Relaxed structures from a DFT study of the aqueous cleavage of the Si-N bond of Si(NH2)2F-NHSiH3 (a cluster model of silicon nitride) by HF2⁻; 3 further explicit waters

They can include metastable forms and fragments. Learned potentials proposed many of the starting structures.

The reactants' complex (3 F, 15 H, 3 N, 3 O and 2 Si atoms, charge -1, singlet), relaxed in B3LYP-D4 in a continuum of water:
26
pbc="F F F"
N -2.487 0.097 -0.496
Si -0.976 0.095 -1.301
N -0.263 -1.463 -1.292
F -1.099 0.437 -2.889
N -0.026 1.342 -0.64
Si 1.207 2.321 -1.363
F 2.052 -0.493 1.844
F 0.543 1.167 2.295
O 2.581 -1.094 -0.791
O 0.031 -2.402 1.697
O -1.783 -0.31 2.292
H -3.012 0.971 -0.444
H -3.126 -0.681 -0.665
H -0.261 -1.964 -0.397
H -0.508 -2.104 -2.047
H -0.057 1.412 0.384
H 0.739 3.708 -1.634
H 1.619 1.722 -2.655
H 2.376 2.413 -0.454
H 1.296 0.37 2.075
H 1.656 -1.218 -1.104
H 2.462 -0.838 0.148
H -0.692 -1.785 1.947
H 0.827 -1.833 1.741
H -1.011 0.289 2.382
H -2.09 -0.16 1.366

The products' complex (3 F, 15 H, 3 N, 3 O and 2 Si atoms, charge -1, singlet), relaxed in B3LYP-D4 in a continuum of water:
26
pbc="F F F"
N -1.826 1.827 1.337
Si -1.299 1.153 -0.166
N 0.497 0.927 0.585
F -0.567 2.089 -1.319
N 2.095 -0.592 -1.472
Si 1.642 -0.3 -3.117
F 0.594 -1.083 2.557
F -2.811 1.446 -0.887
O 0.377 -2.369 0.381
O -1.41 -0.46 -0.531
O -1.912 -0.53 3.118
H -2.708 2.334 1.359
H -1.165 2.229 1.998
H 0.904 1.817 0.885
H 1.136 0.534 -0.133
H 0.539 0.277 1.396
H 0.172 -0.45 -3.223
H 2.043 1.082 -3.48
H 2.266 -1.218 -4.114
H 1.698 -1.416 -1.011
H -0.111 -3.193 0.528
H 3.086 -0.519 -1.239
H -0.728 -1.103 -0.229
H 0.485 -1.949 1.292
H -2.034 0.249 2.532
H -0.964 -0.783 2.952

An intermediate (3 F, 15 H, 3 N, 3 O and 2 Si atoms, charge -1, singlet), relaxed in B3LYP-D4 in a continuum of water:
26
pbc="F F F"
N 1.544 1.454 -0.259
Si -0.09 0.979 -0.564
N -0.721 -0.5 0.396
F -0.646 1.967 0.733
N -1.251 1.672 -1.634
Si -2.395 2.917 -1.282
F 0.435 -0.158 -1.761
F 1.125 -2.231 1.416
O -0.711 -3.836 2.352
O 2.602 -0.094 1.957
O 1.909 -2.464 -1.106
H 2.24 1.281 -0.98
H 1.699 2.358 0.183
H -1.285 -1.111 -0.206
H -1.316 -0.224 1.183
H -1.26 1.311 -2.586
H -1.766 4.195 -0.858
H -3.154 3.178 -2.535
H -3.374 2.535 -0.23
H -0.005 -3.239 1.984
H -1.098 -4.266 1.576
H 0.035 -1.117 0.789
H 2.098 -0.935 1.839
H 2.275 0.459 1.208
H 1.448 -1.684 -1.465
H 1.662 -2.446 -0.148

An intermediate (3 F, 15 H, 3 N, 3 O and 2 Si atoms, charge -1, singlet), relaxed in B3LYP-D4 in a continuum of water:
26
pbc="F F F"
N 1.532 -0.023 0.76
Si -0.192 0.052 1.168
N -1.362 -0.915 0.279
F 0.007 -1.222 2.325
N -0.721 1.193 2.375
Si -1.182 2.832 2.141
F -0.368 1.323 -0.072
F 1.718 -3.108 -2.085
O 0.012 0.472 -2.692
O 2.23 -0.836 -1.68
O -0.911 -2.145 -2.177
H 1.939 0.9 0.604
H 2.098 -0.497 1.464
H -1.816 -1.639 0.835
H -2.082 -0.369 -0.192
H -0.766 0.844 3.33
H -0.096 3.696 1.604
H -2.356 3.008 1.243
H -1.562 3.382 3.472
H 1.974 -2.071 -1.893
H -0.169 0.852 -1.806
H -0.416 -0.415 -2.657
H 1.567 -0.321 -2.204
H 1.966 -0.605 -0.709
H -0.049 -2.606 -2.183
H -0.996 -1.782 -1.249

An intermediate (3 F, 15 H, 3 N, 3 O and 2 Si atoms, charge -1, singlet), relaxed in B3LYP-D4 in a continuum of water:
26
pbc="F F F"
N 1.456 -0.41 -1.798
Si -0.101 -1.048 -1.381
N -1.094 -2.197 -2.162
F 0.642 -2.265 -0.41
N -0.858 -0.359 0.203
Si -0.862 -1.401 1.683
F -0.885 0.26 -2.207
F 0.109 1.998 1.111
O -0.561 2.905 -1.3
O 0.031 1.876 3.722
O 2.523 1.186 0.354
H 1.515 0.222 -2.593
H 2.239 -1.061 -1.801
H -1.717 -1.956 -2.926
H -0.416 0.563 0.478
H -1.823 -0.088 -0.025
H -1.421 -2.723 1.35
H 0.508 -1.456 2.221
H -1.755 -0.711 2.641
H -0.972 -3.197 -2.042
H -0.309 2.653 -0.379
H -0.702 2.043 -1.734
H 0.067 1.916 2.729
H 0.502 1.062 3.952
H 1.682 1.557 0.712
H 2.202 0.632 -0.398

An intermediate (3 F, 15 H, 3 N, 3 O and 2 Si atoms, charge -1, singlet), relaxed in B3LYP-D4 in a continuum of water:
26
pbc="F F F"
N 0.355 -1.449 0.604
Si 0.437 -0.6 -1.021
N 0.71 1.208 -0.195
F 0.391 -2.059 -1.925
N -1.37 -0.309 -1.043
Si -2.177 0.618 -2.247
F 0.636 0.285 -2.498
F 2.186 -0.711 -0.924
O 3.299 -0.032 1.564
O 0.599 0.128 2.682
O -2.057 0.796 1.533
H 1.096 -2.146 0.686
H 0.484 -0.562 1.899
H -0.012 1.87 -0.486
H 1.606 1.601 -0.493
H -1.891 -1.157 -0.809
H -2.055 0.139 -3.655
H -1.699 2.026 -2.217
H -3.637 0.634 -1.943
H 0.52 -0.381 3.502
H 2.99 -0.303 0.676
H -0.519 -1.964 0.719
H -1.248 0.643 2.058
H 0.713 1.205 0.827
H 2.469 0.079 2.071
H -1.827 0.441 0.635

An intermediate (3 F, 15 H, 3 N, 3 O and 2 Si atoms, charge -1, singlet), relaxed in B3LYP-D4 in a continuum of water:
26
pbc="F F F"
N 1.288 1.029 0.373
Si 0.547 -0.362 1.544
N -0.678 0.827 2.143
F 1.737 0.072 2.683
N -0.698 -0.908 0.124
Si -0.372 -2.447 -0.732
F 1.678 -1.419 0.784
F -0.017 -1.657 2.493
O 1.552 0.409 -3.076
O -1.783 2.469 0.169
O -0.674 1.026 -1.837
H 0.725 1.195 -0.472
H 2.233 0.793 0.064
H -0.29 1.446 2.857
H -1.478 0.369 2.584
H -0.759 -0.152 -0.628
H 0.754 -2.253 -1.664
H -0.126 -3.544 0.223
H -1.594 -2.76 -1.516
H -1.636 -0.936 0.537
H 0.679 0.636 -2.608
H 1.348 1.923 0.866
H -1.42 2.003 -0.634
H -1.417 1.911 0.917
H 1.785 -0.468 -2.74
H -1.384 0.798 -2.454

An intermediate (3 F, 15 H, 3 N, 3 O and 2 Si atoms, charge -1, singlet), relaxed in B3LYP-D4 in a continuum of water:
26
pbc="F F F"
N 1.283 1.355 -0.374
Si 1.563 -0.024 0.797
N 0.295 0.592 1.963
F 2.897 0.713 1.601
N 0.131 -1.115 -0.178
Si 0.592 -1.898 -1.717
F 2.659 -0.756 -0.338
F 1.743 -1.438 1.774
O -3.172 0.382 -0.699
O -2.242 -0.279 1.838
O -0.947 1.578 -1.847
H -0.085 1.468 -1.292
H 2.041 1.416 -1.056
H 0.217 1.61 1.949
H 0.546 0.35 2.923
H -0.669 -0.494 -0.329
H 1.151 -0.897 -2.643
H 1.52 -3.011 -1.438
H -0.646 -2.457 -2.32
H -0.199 -1.817 0.492
H -2.868 0.161 0.212
H 1.284 2.255 0.11
H -2.709 0.194 2.542
H -1.27 0.06 1.886
H -2.388 0.802 -1.124
H -0.725 1.251 -2.732

An intermediate (3 F, 15 H, 3 N, 3 O and 2 Si atoms, charge -1, singlet), relaxed in B3LYP-D4 in a continuum of water:
26
pbc="F F F"
N 0.441 -1.619 0.391
Si 0.353 -0.685 -1.304
N 0.935 0.967 -0.422
F 0.013 -2.17 -2.063
N -1.396 -0.283 -1.003
Si -2.307 0.773 -2.016
F 0.371 0.169 -2.784
F 2.033 -0.996 -1.472
O 2.869 0.442 1.777
O 0.534 -0.049 2.709
O -1.713 0.872 1.657
H 1.277 -2.209 0.423
H 0.46 -1.025 1.264
H 1.28 1.625 -1.125
H 1.706 0.823 0.252
H -1.94 -1.104 -0.732
H -2.482 0.344 -3.433
H -1.691 2.125 -2.032
H -3.68 0.904 -1.45
H 0.477 -0.612 3.494
H 3.203 1.256 2.181
H -0.356 -2.253 0.495
H -0.886 0.525 2.115
H 0.185 1.443 0.086
H 1.972 0.251 2.242
H -1.658 0.484 0.752
